Relaxed structures from a DFT study of EtCOOH adsorbed on amorphous Si2N2O with 1.7 NH2, 3.4 OH and 3.4 NH per nm²

They can include metastable forms and reference structures, such as a clean host or a free molecule. Learned potentials proposed many of the starting structures, and made any amorphous part.

A slab (C3H30N38O20Si35), relaxed in r2SCAN+rVV10 with the first 43 atoms held:
126
Lattice="10.922 0 0 0.0679 10.7905 0 0 0 33" pbc="T T F"
H 0.708 9.594 5
H 10.115 7.177 5.79
N 0.896 10.101 5.853
H 7.609 5.787 5.981
H 4.85 7.588 6.139
H 3.106 3.447 6.18
H 0.412 4.178 6.151
H 6.426 8.573 6.28
H 3.903 5.499 6.486
H 7.761 3.693 6.649
O 9.733 1.228 6.785
H 4.053 0.94 6.923
N 7.094 8.241 6.956
Si 10.594 10.637 6.956
N 2.712 3.195 7.079
Si 4.576 6.609 7.206
Si 7.427 6.565 7.23
Si 10.137 7.73 7.165
N 9.49 9.339 7.226
N 7.232 0.273 7.261
Si 1.631 9.395 7.302
H 3.095 9.39 7.338
N 7.762 3.068 7.436
Si 1.142 3.917 7.402
H 6.286 0.528 7.525
Si 8.35 1.5 7.583
N 0.922 7.84 7.628
Si 3.59 1.934 7.909
Si 7.85 9.495 7.861
N 6.018 6.035 8.082
N 8.939 6.819 8.06
N 0.775 10.541 8.269
N 3.588 7.161 8.469
O 0.424 2.97 8.571
N 1.164 5.246 8.554
Si 1.85 6.815 8.665
O 4.874 2.335 8.835
O 2.588 1.441 9.069
Si 8.107 3.356 9.133
N 8.503 1.684 9.304
N 9.365 4.446 9.44
Si 9.002 6.091 9.548
Si 0.161 4.258 9.594
Si 1.457 0.441 9.608
N 7.651 9.662 9.614
Si 6.163 5.468 9.728
N 6.687 3.829 9.954
Si 3.833 7.179 10.19
Si 7.766 0.539 10.259
Si 5.567 2.568 10.287
O 10.335 6.606 10.293
N 2.102 7.256 10.347
O 2.448 10.037 10.274
N 7.523 6.31 10.384
O 4.798 5.896 10.499
N 0.425 1.042 10.881
N 6.266 1.114 10.977
Si 1.802 8.78 11.067
N 0.131 9.105 11.063
O 4.383 8.374 11.151
O 4.585 3.371 11.281
N 0.411 4.021 11.324
Si 7.954 9.212 11.326
N 8.796 10.729 11.542
Si 10.42 7.641 11.552
Si 10.466 10.611 11.674
Si 0.818 2.418 11.867
Si 8 6.414 12.027
N 8.82 7.916 11.974
N 2.442 2.231 12.316
N 6.627 9.336 12.422
Si 5.919 0.178 12.456
Si 3.663 3.385 12.578
Si 10.733 5.077 12.717
N 0.358 6.745 12.706
N 2.301 8.681 12.722
Si 3.976 8.986 12.667
N 8.973 5.161 12.768
N 4.303 10.695 12.762
O 3.173 4.832 13.09
O 10.887 2.137 13.261
N 6.846 6.457 13.265
O 10.747 10.456 13.297
Si 3.24 1.145 13.418
O 6.596 1.002 13.715
Si 6.439 8.096 13.716
O 6.825 3.696 13.835
Si 1.367 7.675 13.78
N 4.366 2.448 13.861
Si 7.675 5.085 13.988
N 4.766 8.226 13.966
N 0.614 4.562 14.145
Si 0.333 0.866 14.227
Si 6.008 2.384 14.337
H 4.24 7.464 14.392
N 2.013 0.738 14.538
H 0.338 3.678 14.541
Si 2.246 5.014 14.455
H 10.76 9.061 14.547
N 2.349 6.68 14.785
O 0.503 8.468 14.919
O 7.362 8.389 15.025
H 2.272 0.234 15.378
H 3.322 3.369 15.447
H 9.584 0.57 15.648
O 10.478 0.922 15.649
N 8.014 5.333 15.628
O 2.829 4.161 15.71
H 6.998 8.999 15.696
H 2.147 6.888 15.758
H 8.29 6.277 15.873
N 6.109 2.225 16.062
H 8.555 4.655 16.143
H 3.378 8.817 16.332
H 6.834 1.604 16.404
H 4.867 1.168 16.491
H 6.132 3.092 16.585
H 5.413 7.331 16.607
O 4.2 0.421 16.683
O 6.168 10.045 16.822
C 4.947 10.089 16.879
C 4.057 8.919 17.185
C 4.804 7.628 17.461
H 4.105 6.818 17.675
H 3.423 9.211 18.028
H 5.471 7.738 18.316

A slab (C3H30N38O20Si35), relaxed in r2SCAN+rVV10 with the first 43 atoms held:
126
Lattice="10.922 0 0 0.0679 10.7905 0 0 0 33" pbc="T T F"
H 0.708 9.594 5
H 10.115 7.177 5.79
N 0.896 10.101 5.853
H 7.609 5.787 5.981
H 4.85 7.588 6.139
H 3.106 3.447 6.18
H 0.412 4.178 6.151
H 6.426 8.573 6.28
H 3.903 5.499 6.486
H 7.761 3.693 6.649
O 9.733 1.228 6.785
H 4.053 0.94 6.923
N 7.094 8.241 6.956
Si 10.594 10.637 6.956
N 2.712 3.195 7.079
Si 4.576 6.609 7.206
Si 7.427 6.565 7.23
Si 10.137 7.73 7.165
N 9.49 9.339 7.226
N 7.232 0.273 7.261
Si 1.631 9.395 7.302
H 3.095 9.39 7.338
N 7.762 3.068 7.436
Si 1.142 3.917 7.402
H 6.286 0.528 7.525
Si 8.35 1.5 7.583
N 0.922 7.84 7.628
Si 3.59 1.934 7.909
Si 7.85 9.495 7.861
N 6.018 6.035 8.082
N 8.939 6.819 8.06
N 0.775 10.541 8.269
N 3.588 7.161 8.469
O 0.424 2.97 8.571
N 1.164 5.246 8.554
Si 1.85 6.815 8.665
O 4.874 2.335 8.835
O 2.588 1.441 9.069
Si 8.107 3.356 9.133
N 8.503 1.684 9.304
N 9.365 4.446 9.44
Si 9.002 6.091 9.548
Si 0.161 4.258 9.594
Si 1.454 0.444 9.609
N 7.656 9.657 9.615
Si 6.164 5.469 9.732
N 6.688 3.831 9.952
Si 3.832 7.179 10.184
Si 7.768 0.537 10.259
Si 5.569 2.568 10.288
O 10.335 6.615 10.288
N 2.1 7.259 10.345
O 2.444 10.037 10.268
N 7.526 6.311 10.395
O 4.799 5.898 10.5
N 0.427 1.041 10.891
N 6.27 1.111 10.973
O 4.389 8.384 11.124
Si 1.799 8.784 11.063
N 0.13 9.114 11.093
O 4.596 3.377 11.281
N 0.422 4.024 11.319
Si 7.962 9.206 11.325
N 8.794 10.727 11.544
Si 10.426 7.638 11.557
Si 10.462 10.621 11.699
Si 0.835 2.424 11.862
Si 8.012 6.41 12.039
N 8.829 7.914 11.985
N 2.459 2.235 12.299
N 6.636 9.325 12.426
Si 5.928 0.174 12.453
Si 3.682 3.382 12.585
Si 3.976 8.98 12.639
Si 10.747 5.067 12.716
N 0.37 6.736 12.702
N 2.305 8.68 12.71
N 4.313 10.682 12.736
N 8.988 5.152 12.76
O 3.18 4.826 13.1
O 10.912 2.164 13.259
N 6.884 6.448 13.303
O 10.704 10.497 13.338
Si 3.253 1.133 13.383
O 6.6 0.985 13.714
Si 6.413 8.079 13.689
O 6.752 3.706 13.769
Si 1.382 7.668 13.77
N 4.371 2.422 13.856
N 4.748 8.188 13.921
Si 7.697 5.018 13.973
N 0.623 4.566 14.149
Si 0.343 0.913 14.243
Si 6.019 2.37 14.35
H 4.21 7.445 14.363
H 10.878 9.175 14.414
N 2.033 0.685 14.484
Si 2.253 5.007 14.464
H 0.289 3.74 14.62
N 2.354 6.678 14.78
O 0.508 8.513 14.868
O 7.248 8.522 15.037
H 2.304 10.765 15.177
H 3.341 3.366 15.436
N 8.116 5.081 15.599
H 7.667 7.827 15.581
O 10.583 1.055 15.69
O 2.842 4.151 15.714
H 2.245 6.925 15.757
H 8.172 9.585 15.81
H 9.802 0.522 15.911
N 6.315 2.293 16.028
H 8.783 5.732 15.987
H 8.023 4.24 16.15
O 8.89 9.909 16.431
H 6.328 1.387 16.471
H 5.902 2.98 16.641
O 9.002 7.715 16.884
C 9.44 8.84 17.032
H 0.335 9.848 17.321
H 0.752 7.35 17.573
C 10.607 9.189 17.902
C 0.419 7.963 18.411
H 10.223 9.805 18.723
H 10.693 7.343 19.03
H 1.287 8.254 19.001

A slab (C3H30N38O20Si35), relaxed in r2SCAN+rVV10 with the first 43 atoms held:
126
Lattice="10.922 0 0 0.0679 10.7905 0 0 0 33" pbc="T T F"
H 0.708 9.594 5
H 10.115 7.177 5.79
N 0.896 10.101 5.853
H 7.609 5.787 5.981
H 4.85 7.588 6.139
H 3.106 3.447 6.18
H 0.412 4.178 6.151
H 6.426 8.573 6.28
H 3.903 5.499 6.486
H 7.761 3.693 6.649
O 9.733 1.228 6.785
H 4.053 0.94 6.923
N 7.094 8.241 6.956
Si 10.594 10.637 6.956
N 2.712 3.195 7.079
Si 4.576 6.609 7.206
Si 7.427 6.565 7.23
Si 10.137 7.73 7.165
N 9.49 9.339 7.226
N 7.232 0.273 7.261
Si 1.631 9.395 7.302
H 3.095 9.39 7.338
N 7.762 3.068 7.436
Si 1.142 3.917 7.402
H 6.286 0.528 7.525
Si 8.35 1.5 7.583
N 0.922 7.84 7.628
Si 3.59 1.934 7.909
Si 7.85 9.495 7.861
N 6.018 6.035 8.082
N 8.939 6.819 8.06
N 0.775 10.541 8.269
N 3.588 7.161 8.469
O 0.424 2.97 8.571
N 1.164 5.246 8.554
Si 1.85 6.815 8.665
O 4.874 2.335 8.835
O 2.588 1.441 9.069
Si 8.107 3.356 9.133
N 8.503 1.684 9.304
N 9.365 4.446 9.44
Si 9.002 6.091 9.548
Si 0.161 4.258 9.594
Si 1.458 0.44 9.607
N 7.651 9.656 9.614
Si 6.16 5.465 9.727
N 6.686 3.828 9.954
Si 3.834 7.178 10.19
Si 7.764 0.535 10.254
Si 5.57 2.562 10.288
O 10.335 6.605 10.295
N 2.102 7.256 10.348
O 2.449 10.034 10.269
N 7.521 6.31 10.38
O 4.794 5.89 10.497
N 0.432 1.041 10.885
N 6.265 1.105 10.964
O 4.388 8.373 11.149
Si 1.803 8.781 11.067
N 0.131 9.107 11.072
O 4.601 3.356 11.301
N 0.419 4.019 11.324
Si 7.952 9.214 11.332
N 8.797 10.731 11.536
Si 10.416 7.642 11.553
Si 10.464 10.614 11.679
Si 0.832 2.416 11.867
Si 7.988 6.412 12.024
N 8.817 7.913 11.975
N 2.45 2.232 12.335
N 6.634 9.345 12.44
Si 5.925 0.194 12.462
Si 3.683 3.372 12.601
Si 10.736 5.076 12.703
N 0.358 6.745 12.707
N 2.305 8.688 12.719
Si 3.982 8.988 12.664
N 8.976 5.156 12.751
N 4.309 10.697 12.763
O 3.171 4.824 13.088
O 10.902 2.148 13.264
N 6.842 6.448 13.264
O 10.725 10.47 13.305
Si 3.244 1.137 13.43
O 6.599 1.049 13.686
Si 6.438 8.092 13.717
Si 1.366 7.685 13.776
N 4.358 2.441 13.904
O 6.742 3.776 13.937
Si 7.714 5.082 13.993
N 4.767 8.227 13.964
Si 0.326 0.875 14.233
N 0.598 4.571 14.153
Si 6.018 2.389 14.414
Si 2.234 5.025 14.434
H 4.239 7.469 14.393
N 2.011 0.681 14.528
H 0.346 3.66 14.507
H 10.78 9.102 14.531
N 2.344 6.682 14.77
O 0.499 8.483 14.906
O 7.312 8.44 15.056
H 2.278 10.755 15.218
H 7.886 7.711 15.336
H 3.403 3.407 15.379
N 8.369 5.414 15.521
H 9.373 5.367 15.627
H 9.537 0.943 15.659
O 10.499 0.971 15.661
O 2.84 4.148 15.685
H 2.269 6.935 15.749
N 6.312 2.214 16.072
H 7.863 5.132 16.35
H 6.151 1.328 16.523
H 6.144 2.997 16.689
H 3.568 5.151 16.896
O 5.878 5.111 17.05
H 5.582 8.046 17.126
O 3.841 5.965 17.392
C 5.169 6.026 17.432
H 7.787 7.011 17.661
C 5.67 7.339 17.96
C 7.103 7.293 18.46
H 4.974 7.684 18.727
H 7.405 8.273 18.828
H 7.216 6.573 19.271

A slab (C3H30N38O20Si35), relaxed in r2SCAN+rVV10 with the first 43 atoms held:
126
Lattice="10.922 0 0 0.0679 10.7905 0 0 0 33" pbc="T T F"
H 0.708 9.594 5
H 10.115 7.177 5.79
N 0.896 10.101 5.853
H 7.609 5.787 5.981
H 4.85 7.588 6.139
H 3.106 3.447 6.18
H 0.412 4.178 6.151
H 6.426 8.573 6.28
H 3.903 5.499 6.486
H 7.761 3.693 6.649
O 9.733 1.228 6.785
H 4.053 0.94 6.923
N 7.094 8.241 6.956
Si 10.594 10.637 6.956
N 2.712 3.195 7.079
Si 4.576 6.609 7.206
Si 7.427 6.565 7.23
Si 10.137 7.73 7.165
N 9.49 9.339 7.226
N 7.232 0.273 7.261
Si 1.631 9.395 7.302
H 3.095 9.39 7.338
N 7.762 3.068 7.436
Si 1.142 3.917 7.402
H 6.286 0.528 7.525
Si 8.35 1.5 7.583
N 0.922 7.84 7.628
Si 3.59 1.934 7.909
Si 7.85 9.495 7.861
N 6.018 6.035 8.082
N 8.939 6.819 8.06
N 0.775 10.541 8.269
N 3.588 7.161 8.469
O 0.424 2.97 8.571
N 1.164 5.246 8.554
Si 1.85 6.815 8.665
O 4.874 2.335 8.835
O 2.588 1.441 9.069
Si 8.107 3.356 9.133
N 8.503 1.684 9.304
N 9.365 4.446 9.44
Si 9.002 6.091 9.548
Si 0.161 4.258 9.594
Si 1.454 0.444 9.609
N 7.656 9.657 9.615
Si 6.164 5.469 9.732
N 6.688 3.831 9.952
Si 3.832 7.179 10.184
Si 7.769 0.537 10.259
Si 5.569 2.568 10.288
O 10.335 6.615 10.288
N 2.1 7.259 10.345
O 2.444 10.037 10.268
N 7.526 6.311 10.395
O 4.799 5.898 10.501
N 0.427 1.04 10.891
N 6.27 1.111 10.973
O 4.389 8.384 11.124
Si 1.799 8.783 11.063
N 0.13 9.114 11.092
O 4.595 3.377 11.281
N 0.422 4.024 11.319
Si 7.962 9.206 11.325
N 8.794 10.727 11.544
Si 10.426 7.638 11.556
Si 10.462 10.621 11.699
Si 0.835 2.424 11.863
Si 8.012 6.41 12.039
N 8.829 7.914 11.985
N 2.459 2.235 12.299
N 6.636 9.324 12.426
Si 5.928 0.174 12.453
Si 3.682 3.381 12.585
Si 3.976 8.98 12.639
Si 10.747 5.067 12.716
N 0.37 6.736 12.702
N 2.305 8.68 12.71
N 4.314 10.681 12.736
N 8.988 5.152 12.759
O 3.18 4.825 13.1
O 10.913 2.163 13.26
N 6.884 6.448 13.303
O 10.704 10.496 13.338
Si 3.254 1.133 13.382
O 6.6 0.985 13.714
Si 6.413 8.079 13.688
O 6.753 3.705 13.766
Si 1.382 7.667 13.769
N 4.371 2.422 13.855
N 4.748 8.188 13.921
Si 7.697 5.017 13.973
N 0.623 4.566 14.149
Si 0.344 0.912 14.243
Si 6.02 2.37 14.349
H 4.21 7.445 14.362
H 10.877 9.174 14.414
N 2.034 0.684 14.484
Si 2.253 5.006 14.464
H 0.29 3.74 14.619
N 2.354 6.677 14.78
O 0.507 8.511 14.867
O 7.248 8.524 15.037
H 2.306 10.765 15.178
H 3.341 3.366 15.437
N 8.114 5.078 15.599
H 7.664 7.829 15.583
O 10.585 1.052 15.691
O 2.842 4.151 15.714
H 2.245 6.925 15.757
H 8.178 9.582 15.811
H 9.808 0.513 15.916
N 6.317 2.296 16.027
H 8.777 5.731 15.99
H 8.026 4.233 16.146
O 8.899 9.899 16.433
H 6.32 1.391 16.473
H 5.91 2.989 16.638
O 8.993 7.704 16.881
C 9.441 8.824 17.03
H 0.352 9.803 17.311
H 0.724 7.299 17.579
C 10.613 9.16 17.898
C 0.404 7.925 18.413
H 10.242 9.788 18.715
H 10.669 7.321 19.038
H 1.28 8.203 18.999
